Relaxed structures: Fd-3m ZnGa2O4(100) on Pa-3 PtP2(100)

1 cell of ZnGa2O4(100) on 1 of PtP2(100), with [011] along [010]; the film is strained by −2.9% and −2.9% in the plane and +3.6% along its normal. The learned potential PET-MAD placed the film on the substrate, for up to three pairs of terminations. DFT then relaxed up to 6 Å on each side of the interface, with the rest of the substrate held and the rest of the film rigid, and the same atoms of each slab alone.

The interface (18 Ga, 36 O, 32 P, 16 Pt and 9 Zn atoms), relaxed in r2SCAN+rVV10:
111
Lattice="5.7128 0 0 0 5.7128 0 0 0 56" pbc="T T F"
P 5.02 0.727 6.878
P 3.548 3.588 6.883
Pt 2.9 0.003 7.561
Pt 5.668 2.86 7.558
P 2.221 2.241 7.981
P 0.633 5.098 7.982
P 5.078 2.217 9.704
P 3.492 5.073 9.706
Pt 2.852 2.851 10.316
Pt 0.004 5.709 10.317
P 2.219 0.636 10.924
P 0.638 3.492 10.922
P 5.085 0.628 12.528
P 3.484 3.484 12.528
Pt 2.856 0 13.156
Pt 0 2.856 13.156
P 2.228 2.228 13.784
P 0.628 5.085 13.784
P 5.085 2.228 15.384
P 3.484 5.085 15.384
Pt 0 0 16.012
Pt 2.856 2.856 16.012
P 2.228 0.628 16.64
P 0.628 3.484 16.64
P 5.085 0.628 18.241
P 3.484 3.484 18.241
Pt 2.856 0 18.869
Pt 0 2.856 18.869
P 2.228 2.228 19.497
P 0.628 5.085 19.497
P 5.085 2.228 21.097
P 3.484 5.085 21.097
Pt 0 0 21.725
Pt 2.856 2.856 21.725
P 2.228 0.628 22.353
P 0.628 3.484 22.353
P 5.086 0.625 23.949
P 3.48 3.493 23.967
Pt 2.856 0.001 24.593
Pt 5.706 2.857 24.575
P 2.217 2.227 25.215
P 0.641 5.076 25.168
P 5.04 2.214 26.829
P 3.485 5.115 26.877
Pt 0.001 0.039 27.374
Pt 2.822 2.875 27.499
P 0.603 3.601 27.911
P 2.142 0.678 28.077
O 0.141 3.213 29.441
O 2.486 0.249 29.546
Ga 4.018 3.178 29.846
Zn 1.691 3.213 30.583
O 4.324 1.702 31.322
O 4.317 4.713 31.337
Ga 2.879 0.35 31.397
Ga 5.686 0.344 31.637
O 1.433 1.653 31.705
O 1.433 4.756 31.723
Zn 4.359 3.21 32.682
O 2.825 0.354 33.538
O 0.131 0.353 33.593
Ga 1.502 1.766 33.707
Ga 1.503 4.65 33.711
O 0.172 3.206 33.85
O 2.819 3.208 33.844
Zn 4.308 0.352 34.792
O 1.496 1.878 35.723
O 1.486 4.536 35.724
Ga 0.062 3.207 35.857
Ga 2.919 3.207 35.858
O 4.352 1.878 35.993
O 4.344 4.536 35.992
Zn 1.491 0.351 36.936
O 3.018 3.203 37.88
O 5.676 3.211 37.878
Ga 4.348 1.779 38.014
Ga 4.347 4.635 38.013
O 3.018 0.347 38.148
O 5.675 0.354 38.147
Zn 1.49 3.208 39.091
O 4.343 1.679 40.033
O 4.352 4.734 40.033
Ga 0.063 0.351 40.168
Ga 2.919 0.35 40.167
O 1.487 1.68 40.303
O 1.496 4.735 40.303
Zn 4.347 3.207 41.246
O 0.162 0.347 42.19
O 2.819 0.355 42.188
Ga 1.49 1.778 42.322
Ga 1.491 4.635 42.324
O 0.162 3.203 42.458
O 2.819 3.211 42.457
Zn 4.346 0.433 43.388
O 1.487 1.876 44.341
O 1.477 4.525 44.357
Ga 0.058 3.18 44.465
Ga 2.924 3.19 44.481
O 4.369 4.548 44.519
O 4.356 1.91 44.64
Zn 1.38 0.372 45.556
Ga 4.367 4.779 46.405
O 3.046 3.311 46.475
O 5.661 3.301 46.618
O 2.965 0.333 46.728
O 5.587 0.422 46.776
Ga 4.34 1.871 46.923
Zn 1.528 3.719 47.649
Ga 2.7 0.456 48.675
O 3.739 1.856 48.735
O 1.783 4.788 49.141

The strained slab of Fd-3m ZnGa2O4(100) alone (18 Ga, 36 O and 9 Zn atoms), relaxed in r2SCAN+rVV10:
63
Lattice="5.7128 0 0 0 5.7128 0 0 0 33.6" pbc="T T F"
O 5.708 3.292 6.778
O 2.696 4.777 7.305
Ga 4.285 4.016 7.379
Zn 1.368 3.367 8.059
Ga 2.841 0.233 9.039
O 4.238 1.571 9.03
O 1.45 1.655 9.195
O 4.416 4.689 9.201
Ga 5.671 0.422 9.433
O 1.364 4.76 9.48
Zn 4.352 3.058 10.329
O 2.802 0.358 11.237
O 0.149 0.416 11.34
Ga 1.535 1.788 11.392
Ga 1.489 4.653 11.415
O 0.174 3.194 11.534
O 2.83 3.211 11.529
Zn 4.286 0.351 12.485
O 1.503 1.877 13.416
O 1.494 4.535 13.416
Ga 0.07 3.206 13.55
Ga 2.926 3.206 13.551
O 4.359 1.877 13.686
O 4.351 4.535 13.685
Zn 1.498 0.35 14.629
O 3.026 3.202 15.573
O 5.683 3.21 15.571
Ga 4.355 1.778 15.707
Ga 4.354 4.634 15.706
O 3.025 0.346 15.841
O 5.683 0.353 15.84
Zn 1.497 3.207 16.784
O 4.35 1.678 17.726
O 4.36 4.733 17.726
Ga 0.07 0.35 17.861
Ga 2.926 0.349 17.86
O 1.495 1.679 17.995
O 1.503 4.734 17.996
Zn 4.355 3.206 18.939
O 0.169 0.345 19.883
O 2.827 0.354 19.881
Ga 1.498 1.777 20.015
Ga 1.499 4.634 20.017
O 0.169 3.202 20.151
O 2.826 3.21 20.15
Zn 4.353 0.431 21.081
O 1.495 1.875 22.034
O 1.484 4.524 22.05
Ga 0.066 3.179 22.158
Ga 2.931 3.189 22.174
O 4.376 4.547 22.212
O 4.363 1.909 22.333
Zn 1.388 0.371 23.249
Ga 4.374 4.778 24.098
O 3.054 3.309 24.168
O 5.669 3.3 24.311
O 2.972 0.332 24.421
O 5.594 0.421 24.469
Ga 4.348 1.87 24.616
Zn 1.535 3.718 25.342
Ga 2.707 0.455 26.368
O 3.746 1.855 26.428
O 1.79 4.787 26.834

The interface (18 Ga, 36 O, 32 P, 16 Pt and 9 Zn atoms), relaxed in r2SCAN+rVV10:
111
Lattice="5.7128 0 0 0 5.7128 0 0 0 56" pbc="T T F"
P 5.02 0.727 6.872
P 3.548 3.588 6.877
Pt 2.9 0.003 7.555
Pt 5.668 2.86 7.552
P 2.221 2.241 7.975
P 0.633 5.098 7.977
P 5.078 2.217 9.698
P 3.492 5.073 9.7
Pt 2.852 2.851 10.31
Pt 0.004 5.709 10.311
P 2.219 0.636 10.918
P 0.638 3.492 10.917
P 5.085 0.628 12.522
P 3.484 3.484 12.522
Pt 2.856 0 13.15
Pt 0 2.856 13.15
P 2.228 2.228 13.778
P 0.628 5.085 13.778
P 5.085 2.228 15.379
P 3.484 5.085 15.379
Pt 0 0 16.007
Pt 2.856 2.856 16.007
P 2.228 0.628 16.635
P 0.628 3.484 16.635
P 5.085 0.628 18.235
P 3.484 3.484 18.235
Pt 2.856 0 18.863
Pt 0 2.856 18.863
P 2.228 2.228 19.491
P 0.628 5.085 19.491
P 5.085 2.228 21.092
P 3.484 5.085 21.092
Pt 0 0 21.72
Pt 2.856 2.856 21.72
P 2.228 0.628 22.348
P 0.628 3.484 22.348
P 3.499 3.489 23.943
P 5.089 0.63 23.953
Pt 2.854 0.006 24.558
Pt 0.009 2.849 24.593
P 2.223 2.23 25.19
P 0.625 5.073 25.215
P 3.464 5.065 26.749
P 5.09 2.205 26.884
Pt 2.806 2.834 27.333
Pt 5.683 5.647 27.462
P 2.149 0.672 27.938
P 0.623 3.432 28.234
O 3.451 3.419 29.28
O 2.73 0.469 29.437
Ga 4.327 5.019 29.418
Zn 3.244 2.055 30.511
O 4.772 4.862 31.307
Ga 0.431 3.388 31.407
O 1.639 4.796 31.494
O 4.847 1.942 31.619
Ga 0.445 0.476 31.683
O 1.71 1.949 31.69
Zn 3.218 4.853 32.573
O 0.36 3.313 33.533
O 0.373 0.665 33.609
Ga 1.804 2.022 33.695
Ga 4.668 2.008 33.679
O 3.242 0.677 33.8
O 3.245 3.333 33.806
Zn 0.384 4.812 34.76
O 1.913 2.007 35.693
O 4.571 1.997 35.693
Ga 3.242 0.573 35.827
Ga 3.243 3.43 35.828
O 1.914 4.863 35.963
O 4.572 4.855 35.962
Zn 0.386 2.002 36.906
O 3.247 0.474 37.848
O 3.238 3.529 37.85
Ga 1.814 4.859 37.984
Ga 4.67 4.858 37.982
O 0.39 0.473 38.117
O 0.382 3.529 38.117
Zn 3.243 2.001 39.061
O 1.715 4.854 40.003
O 4.77 4.863 40.003
Ga 0.386 0.574 40.138
Ga 0.386 3.43 40.137
O 1.715 1.998 40.272
O 4.77 2.007 40.273
Zn 3.243 4.859 41.216
O 0.382 0.673 42.16
O 0.39 3.33 42.158
Ga 1.814 2.001 42.292
Ga 4.67 2.002 42.294
O 3.238 0.673 42.427
O 3.246 3.33 42.427
Zn 0.313 4.859 43.358
O 1.919 1.99 44.312
O 4.571 2.004 44.315
Ga 3.275 0.583 44.447
Ga 3.234 3.449 44.43
O 1.892 4.926 44.505
O 4.544 4.873 44.612
Zn 0.381 1.852 45.517
O 3.11 3.558 46.369
Ga 1.701 4.93 46.418
O 0.447 3.487 46.644
O 3.19 0.448 46.668
O 0.266 0.368 46.819
Ga 4.583 4.746 46.813
Zn 3.1 2.165 47.781
Ga 0.318 2.833 48.474
O 4.438 3.59 48.543
O 1.74 2.108 49.075

The strained slab of Fd-3m ZnGa2O4(100) alone (18 Ga, 36 O and 9 Zn atoms), relaxed in r2SCAN+rVV10:
63
Lattice="5.7128 0 0 0 5.7128 0 0 0 33.6" pbc="T T F"
O 3.301 0.489 6.795
O 4.789 3.19 7.322
Ga 4.027 4.779 7.395
Zn 3.377 1.862 8.076
O 1.58 4.732 9.048
Ga 0.243 3.336 9.056
O 1.664 1.944 9.212
O 4.699 4.91 9.218
Ga 0.431 0.453 9.451
O 4.769 1.859 9.498
Zn 3.068 4.846 10.347
O 0.367 3.296 11.255
O 0.425 0.644 11.358
Ga 1.797 2.029 11.41
Ga 4.661 1.983 11.433
O 3.22 3.325 11.547
O 3.203 0.668 11.552
Zn 0.36 4.781 12.503
O 1.886 1.998 13.434
O 4.543 1.988 13.435
Ga 3.215 0.564 13.568
Ga 3.215 3.421 13.569
O 4.544 4.846 13.704
O 1.886 4.854 13.704
Zn 0.358 1.993 14.647
O 3.219 0.465 15.589
O 3.211 3.52 15.591
Ga 1.786 4.85 15.725
Ga 4.643 4.849 15.724
O 0.362 0.464 15.858
O 0.354 3.52 15.859
Zn 3.216 1.992 16.802
O 1.687 4.845 17.745
O 4.742 4.854 17.744
Ga 0.358 0.565 17.879
Ga 0.358 3.421 17.878
O 1.688 1.989 18.014
O 4.743 1.998 18.014
Zn 3.215 4.849 18.957
O 0.354 0.664 19.901
O 0.363 3.321 19.899
Ga 1.786 1.992 20.034
Ga 4.643 1.993 20.035
O 3.211 0.664 20.169
O 3.219 3.321 20.168
Zn 0.285 4.85 21.1
O 1.891 1.981 22.054
O 4.543 1.995 22.056
Ga 3.248 0.574 22.188
Ga 3.206 3.44 22.172
O 1.865 4.917 22.247
O 4.517 4.864 22.353
Zn 0.354 1.843 23.258
O 3.082 3.549 24.11
Ga 1.674 4.921 24.159
O 3.162 0.439 24.41
O 0.42 3.478 24.385
O 0.238 0.359 24.56
Ga 4.556 4.737 24.554
Zn 3.072 2.156 25.522
Ga 0.29 2.824 26.215
O 4.41 3.581 26.284
O 1.713 2.099 26.816
